Relaxed structures: Pm-3m TiRu(110) on P63/mmc MoTe2(0001)

4 cells of TiRu(110) on 5 of MoTe2(0001), with [001] along [1-100]; the film is strained by +2.3% and +0.2% in the plane and −1.1% along its normal. The learned potential PET-MAD placed the film on the substrate, for up to three pairs of terminations. DFT then relaxed up to 6 Å on each side of the interface, with the rest of the substrate held and the rest of the film rigid, and the same atoms of each slab alone.

The strained slab of Pm-3m TiRu(110) alone (24 Ru and 24 Ti atoms), relaxed in r2SCAN+rVV10:
48
Lattice="0 6.1415 0 -8.8645 -3.0708 0 0 0 24" pbc="T T F"
Ti -4.858 0.669 6.66
Ti -0.426 0.666 6.66
Ti -4.857 3.738 6.66
Ti -0.426 3.74 6.66
Ru -7.08 -0.865 6.794
Ru -2.644 -0.865 6.794
Ru -7.08 2.206 6.794
Ru -2.651 2.206 6.794
Ti -7.077 -2.401 8.761
Ru -4.862 -0.866 8.796
Ti -7.076 0.669 8.761
Ti -2.644 0.669 8.761
Ru -4.862 2.205 8.796
Ru -0.43 2.205 8.796
Ti -2.644 3.74 8.762
Ru -0.43 5.275 8.797
Ru -7.078 -0.865 10.939
Ru -2.645 -0.866 10.939
Ti -4.862 0.671 10.926
Ti -0.429 0.67 10.926
Ru -7.078 2.205 10.939
Ru -2.646 2.205 10.939
Ti -4.862 3.742 10.926
Ti -0.429 3.74 10.926
Ru -4.861 -0.865 13.04
Ru -4.861 2.206 13.04
Ru -0.428 2.206 13.04
Ru -0.428 5.277 13.04
Ti -7.079 -2.4 13.067
Ti -7.079 0.67 13.067
Ti -2.647 0.67 13.067
Ti -2.647 3.741 13.067
Ru -7.077 -0.866 15.192
Ru -2.645 -0.866 15.192
Ru -7.077 2.205 15.192
Ru -2.645 2.205 15.192
Ti -4.862 0.671 15.258
Ti -0.43 0.671 15.258
Ti -4.862 3.741 15.258
Ti -0.43 3.741 15.258
Ru -4.862 -0.867 17.185
Ru -4.862 2.204 17.185
Ru -0.43 2.204 17.185
Ru -0.43 5.275 17.185
Ti -7.076 -2.401 17.346
Ti -7.076 0.67 17.346
Ti -2.644 0.67 17.346
Ti -2.644 3.74 17.346
